Relaxed structures: Pm-3m TlBr(100) on P-3m1 CaCd2Sb2(0001)

6 cells of TlBr(100) on 5 of CaCd2Sb2(0001), with [001] along [1-100]; the film is strained by +2.2% and −1.6% in the plane and −0.2% along its normal. The learned potential PET-MAD placed the film on the substrate, for up to three pairs of terminations. DFT then relaxed up to 6 Å on each side of the interface, with the rest of the substrate held and the rest of the film rigid, and the same atoms of each slab alone.

The interface (30 Br, 15 Ca, 30 Cd, 30 Sb and 30 Tl atoms), relaxed in r2SCAN+rVV10:
135
Lattice="0 8.0813 0 -11.6644 -4.0407 0 0 0 56" pbc="T T F"
Cd -9.334 -2.693 7.22
Cd -7.001 1.348 7.22
Cd -2.335 1.348 7.22
Cd -4.668 5.389 7.22
Cd -0.002 5.389 7.22
Sb -7.001 -1.343 7.763
Sb -9.334 2.697 7.763
Sb -4.668 2.697 7.763
Sb -0.002 2.697 7.763
Sb -2.335 6.738 7.763
Ca -9.331 0 9.727
Ca -4.665 0 9.727
Ca 0.001 0 9.727
Ca -6.998 4.041 9.727
Ca -2.332 4.041 9.727
Sb -9.331 -2.694 11.498
Sb -6.999 1.347 11.498
Sb -2.333 1.347 11.498
Sb -4.666 5.388 11.498
Sb 0 5.388 11.498
Cd -6.999 -1.347 12.512
Cd -9.331 2.694 12.512
Cd -4.666 2.694 12.512
Cd 0 2.694 12.512
Cd -2.333 6.734 12.512
Cd -9.331 -2.694 14.476
Cd -6.999 1.347 14.476
Cd -2.333 1.347 14.476
Cd -4.666 5.388 14.476
Cd 0 5.388 14.476
Sb -6.999 -1.347 15.49
Sb -9.331 2.694 15.49
Sb -4.666 2.694 15.49
Sb 0 2.694 15.49
Sb -2.333 6.734 15.49
Ca -9.331 0 17.284
Ca -4.666 0 17.284
Ca 0 0 17.284
Ca -6.999 4.041 17.284
Ca -2.333 4.041 17.284
Sb -9.331 -2.694 19.077
Sb -6.999 1.347 19.077
Sb -2.333 1.347 19.077
Sb -4.666 5.388 19.077
Sb 0 5.388 19.077
Cd -6.999 -1.347 20.091
Cd -9.331 2.694 20.091
Cd -4.666 2.694 20.091
Cd 0 2.694 20.091
Cd -2.333 6.734 20.091
Cd -9.331 -2.694 22.055
Cd -6.999 1.347 22.055
Cd -2.333 1.347 22.055
Cd -4.666 5.388 22.055
Cd 0 5.388 22.055
Sb -6.991 -1.352 23.045
Sb -0.005 2.689 23.045
Sb -9.33 2.699 23.066
Sb -4.661 2.69 23.073
Sb -2.334 6.731 23.073
Ca -9.328 -0.024 24.795
Ca -4.684 -0.016 24.857
Ca -0.029 0.024 24.859
Ca -2.312 4.024 24.857
Ca -6.962 4.063 24.858
Sb -9.323 -2.672 26.568
Sb -11.658 1.22 26.773
Sb -6.997 1.221 26.781
Sb -2.284 1.416 26.871
Sb -4.71 5.458 26.873
Cd -9.328 2.656 27.072
Cd -4.71 2.729 27.27
Cd -2.28 6.766 27.257
Cd -11.519 -1.47 27.814
Cd -7.135 -1.463 27.827
Tl -4.884 0.286 29.624
Tl -2.054 4.334 29.634
Tl -9.297 3.852 29.881
Br -11.318 -1.872 30.577
Br -7.288 -1.873 30.592
Br -11.338 1.994 31.382
Br -7.255 1.997 31.388
Br -3.441 2.268 31.532
Br -3.488 6.319 31.533
Tl -9.295 -0.122 32.651
Tl -1.447 0.181 33.099
Tl -5.464 4.219 33.102
Tl -5.41 0.184 33.453
Tl -9.284 3.935 33.499
Tl -1.504 4.224 33.454
Br -11.233 -1.883 35.248
Br -7.345 -1.883 35.248
Br -11.233 2.158 35.248
Br -7.345 2.158 35.248
Br -3.457 2.158 35.248
Br -3.457 6.199 35.248
Tl -9.289 0.138 37.221
Tl -5.401 0.137 37.221
Tl -1.513 0.138 37.221
Tl -9.289 4.178 37.221
Tl -5.401 4.178 37.221
Tl -1.513 4.178 37.221
Br -11.233 -1.883 39.194
Br -7.345 -1.883 39.194
Br -11.233 2.158 39.194
Br -7.345 2.158 39.194
Br -3.457 2.158 39.194
Br -3.457 6.199 39.194
Tl -9.289 0.138 41.166
Tl -5.401 0.137 41.166
Tl -1.513 0.138 41.166
Tl -9.289 4.178 41.166
Tl -5.401 4.178 41.166
Tl -1.513 4.178 41.166
Br -11.233 -1.883 43.139
Br -7.345 -1.883 43.139
Br -11.233 2.158 43.139
Br -7.345 2.158 43.139
Br -3.457 2.158 43.139
Br -3.457 6.199 43.139
Tl -9.285 0.134 44.893
Tl -1.509 0.134 44.893
Tl -5.397 4.174 44.893
Tl -5.398 0.134 45.396
Tl -9.286 4.175 45.396
Tl -1.51 4.175 45.396
Br -11.231 -1.881 47.167
Br -7.345 -1.886 47.168
Br -11.233 2.155 47.168
Br -7.343 2.159 47.167
Br -3.457 2.155 47.168
Br -3.455 6.2 47.167
Tl -9.281 0.14 48.722
Tl -1.505 0.14 48.722
Tl -5.393 4.181 48.722

The strained slab of Pm-3m TlBr(100) alone (30 Br and 30 Tl atoms), relaxed in r2SCAN+rVV10:
60
Lattice="0 8.0813 0 -11.6644 -4.0407 0 0 0 33.6" pbc="T T F"
Tl -5.386 0.119 7.373
Tl -9.274 4.16 7.374
Tl -1.499 4.159 7.374
Br -11.223 -1.903 8.848
Br -7.332 -1.903 8.848
Br -11.221 2.138 8.846
Br -7.333 2.138 8.846
Br -3.445 2.136 8.847
Br -3.447 6.179 8.846
Tl -9.278 0.117 10.607
Tl -1.502 0.115 10.608
Tl -5.389 4.155 10.609
Tl -5.392 0.113 11.089
Tl -9.28 4.156 11.088
Tl -1.503 4.156 11.088
Br -11.224 -1.903 12.86
Br -7.336 -1.903 12.86
Br -11.224 2.137 12.86
Br -7.336 2.137 12.86
Br -3.447 2.138 12.86
Br -3.447 6.178 12.86
Tl -9.28 0.117 14.833
Tl -5.392 0.117 14.833
Tl -1.503 0.117 14.833
Tl -9.28 4.158 14.833
Tl -5.392 4.158 14.833
Tl -1.503 4.158 14.833
Br -11.224 -1.903 16.806
Br -7.336 -1.903 16.806
Br -11.224 2.137 16.806
Br -7.336 2.137 16.806
Br -3.447 2.138 16.806
Br -3.447 6.178 16.806
Tl -9.28 0.117 18.778
Tl -5.392 0.117 18.778
Tl -1.503 0.117 18.778
Tl -9.28 4.158 18.778
Tl -5.392 4.158 18.778
Tl -1.503 4.158 18.778
Br -11.224 -1.903 20.751
Br -7.336 -1.903 20.751
Br -11.224 2.137 20.751
Br -7.336 2.137 20.751
Br -3.447 2.138 20.751
Br -3.447 6.178 20.751
Tl -9.276 0.113 22.506
Tl -1.5 0.113 22.506
Tl -5.388 4.154 22.506
Tl -5.389 0.114 23.008
Tl -9.277 4.154 23.008
Tl -1.501 4.154 23.008
Br -11.222 -1.902 24.78
Br -7.336 -1.906 24.78
Br -11.224 2.135 24.78
Br -7.334 2.139 24.78
Br -3.448 2.135 24.78
Br -3.446 6.179 24.78
Tl -9.272 0.12 26.335
Tl -1.495 0.119 26.335
Tl -5.384 4.16 26.335
